Relaxed surfaces of MoC (I41md)

Miller indices refer to the conventional cell with roughly a = 2.8 Å, c = 10.0 Å. A slab's termination, or an adsorbate's site, needn't be the most stable one. Unless it was free, the lattice is the bulk crystal's, which may come from another functional.

A (001) slab (6 C and 6 Mo atoms), relaxed in LDA with the first 4 atoms held:
12
Lattice="2.835 0 0 0 2.835 0 0 0 27.8518" pbc="T T F"
C 1.418 1.418 12.271
Mo 0 0 13.091
C 1.418 0 14.761
Mo 0 1.418 15.581
C 0 0 7.51
Mo 1.418 1.418 8.085
C 0 1.418 9.783
Mo 1.418 0 10.599
C 0 0 17.236
Mo 1.418 1.418 18.061
C 0 1.418 19.737
Mo 1.418 0 20.463

A (103) slab (14 C and 14 Mo atoms), relaxed in LDA with the first 12 atoms held:
28
Lattice="2.835 0 0 -1.4175 6.5491 0 0 0 28.6006" pbc="T T F"
Mo 0 4.761 11.602
Mo 1.418 1.027 12.141
C 1.418 3.217 12.147
C 1.418 6.031 12.686
Mo 0 2.92 13.758
C 1.418 1.376 14.303
Mo 0 5.735 14.297
C 1.418 4.19 14.842
Mo 0 1.08 15.914
Mo 0 3.894 16.453
C 0 6.084 16.46
C 1.418 2.35 16.999
Mo 1.418 1.835 7.363
C 0 0.349 7.848
Mo 1.417 4.743 7.91
C 0 3.152 8.295
Mo 1.418 0.079 9.467
Mo 1.417 2.865 9.972
C 1.418 5.059 9.972
C 0 1.342 10.538
Mo 1.418 5.764 18.09
Mo 0 2.039 18.594
C 0 4.212 18.648
C 1.418 0.496 19.084
Mo 1.417 3.874 20.306
C 0 2.348 20.647
Mo 0 0.194 20.706
C 0 5.349 21.072

A (112) slab (14 C and 14 Mo atoms), relaxed in LDA with the first 12 atoms held:
28
Lattice="4.0093 0 0 0 5.3689 0 0 0 26.0444" pbc="T T F"
C 0 2.363 11.009
C 3.007 5.047 11.009
Mo 1.002 0.439 11.316
Mo 2.005 3.124 11.316
C 2.005 1.614 12.869
C 1.002 4.298 12.869
Mo 0 2.375 13.175
Mo 3.007 5.06 13.175
C 0 0.866 14.729
C 3.007 3.55 14.729
Mo 2.005 1.627 15.035
Mo 1.002 4.311 15.035
C 2.873 1.15 7.353
C 0.134 3.834 7.353
Mo 0.946 1.938 7.617
Mo 2.061 4.623 7.617
C 1.028 0.422 9.147
C 1.979 3.106 9.147
Mo 3.001 1.19 9.444
Mo 0.006 3.874 9.444
C 2.019 0.111 16.607
C 0.988 2.796 16.607
Mo 0.009 0.866 16.895
Mo 2.998 3.55 16.895
C 2.919 2.028 18.431
C 0.088 4.713 18.431
Mo 2.07 0.109 18.664
Mo 0.937 2.793 18.664

A (105) slab (14 C and 14 Mo atoms), relaxed in LDA with the first 12 atoms held:
28
Lattice="2.835 0 0 -1.4175 8.6626 0 0 0 24.9114" pbc="T T F"
Mo 1.418 4.024 10.55
C 0 2.392 10.694
Mo 0 7.775 10.958
C 1.418 6.143 11.101
Mo 1.418 1.704 12.18
C 0 0.073 12.324
Mo 0 5.455 12.588
C 1.418 3.824 12.731
Mo 0 8.047 13.81
C 1.418 6.415 13.954
Mo 0 3.136 14.218
C 1.418 1.504 14.361
Mo 1.418 8.652 7.418
C 0 7.246 7.586
Mo 1.417 3.627 7.751
C 0 2.094 7.876
Mo 1.418 6.336 8.888
C 0 4.674 8.98
Mo 1.418 1.455 9.374
C 1.418 8.488 9.497
Mo 0 5.714 15.402
C 1.418 4.099 15.529
Mo 0 0.8 15.905
C 0 7.817 16.006
C 1.418 1.967 17.029
Mo 0 3.421 17.002
Mo 1.418 6.978 17.411
C 0 5.533 17.491

A (001) slab (24 C and 24 Mo atoms), relaxed in LDA with the first 20 atoms held:
48
Lattice="5.6701 0 0 -2.835 5.6701 0 0 0 29.5217" pbc="T T F"
C 1.418 1.418 12.271
C 4.253 1.418 12.271
C -1.418 4.253 12.271
C 1.418 4.253 12.271
Mo 0 0 13.091
Mo 2.835 0 13.091
Mo 0 2.835 13.091
Mo 2.835 2.835 13.091
C 0 1.418 14.761
C 2.835 1.418 14.761
C 0 4.253 14.761
C 2.835 4.253 14.761
Mo 1.418 0 15.581
Mo 4.253 0 15.581
Mo -1.418 2.835 15.581
Mo 1.418 2.835 15.581
C 0 0 17.251
C 2.835 0 17.251
C 0 2.835 17.251
C 2.835 2.835 17.251
C 0 0 7.464
C 2.835 2.787 7.554
C 0 2.883 7.554
Mo 1.388 1.448 8.114
Mo 4.281 1.448 8.115
Mo -1.447 4.222 8.115
Mo 1.447 4.222 8.114
C 1.433 0 9.744
C 4.237 0 9.744
C -1.418 2.835 9.803
C 1.418 2.835 9.802
Mo 0 1.411 10.609
Mo 2.835 1.412 10.601
Mo 0 4.258 10.601
Mo 2.835 4.259 10.609
Mo 1.417 1.414 18.073
Mo 4.253 1.41 18.074
Mo -1.418 4.26 18.074
Mo 1.418 4.256 18.073
C -1.417 2.835 19.672
C 4.253 0.018 19.785
C 1.418 2.835 19.76
C -1.418 5.652 19.785
Mo -0.004 1.424 20.474
Mo 2.839 1.424 20.473
Mo -0.004 4.246 20.473
Mo 2.839 4.246 20.474
C -1.417 2.835 21.236
